Relaxed structures from a DFT study of gaseous MoO2MeCl; name: chloro(methyl)dioxomolybdenum

They can include metastable forms and fragments. An ion may have rearranged or come apart. Learned potentials proposed many of the starting structures.

The cation of Mo(O)2MeCl (1 C, 1 Cl, 3 H, 1 Mo and 2 O atoms, charge +1, doublet), relaxed in ωB97X-D3(BJ):
8
pbc="F F F"
Mo -0.051 -1.637 -0.576
O 0.636 -1.441 -2.04
O -0.472 -0.09 0.173
C -0.298 1.328 0.4
H 0.094 1.779 -0.51
H 0.385 1.444 1.24
H -1.284 1.721 0.645
Cl 0.991 -3.104 0.668

The anion of Mo(O)2MeCl (1 C, 1 Cl, 3 H, 1 Mo and 2 O atoms, charge -1, doublet), relaxed in ωB97X-D3(BJ):
8
pbc="F F F"
Mo 0.564 -0.247 -0.903
O 0.332 -1.903 -1.267
O 0.232 0.928 -2.1
C -0.745 0.192 0.739
H -0.568 1.22 1.072
H -0.511 -0.478 1.572
H -1.802 0.08 0.477
Cl 2.498 0.208 0.409
